Relaxed crystal structures

CsCaI3 (P63/mmc), relaxed in r2SCAN+rVV10:
{"group": "P6_3/mmc", "cell": {"a": 8.504, "c": 14.525}, "sites": [["Cs", "2a", 0, 0, 0], ["Cs", "2c", "1/3", "2/3", 0.25], ["Ca", "4f", "1/3", "2/3", 0.6226], ["I", "6g", 0.5, 0, 0], ["I", "6h", 0.1636, 0.3272, 0.75]]}

FrCsSn2I6 (Fm-3m), relaxed in r2SCAN+rVV10:
{"group": "Fm-3m", "cell": {"a": 12.32}, "sites": [["Cs", "4a", 0, 0, 0], ["Fr", "4b", 0.5, 0.5, 0.5], ["Sn", "8c", 0.25, 0.25, 0.25], ["I", "24d", 0, 0.25, 0.25]]}
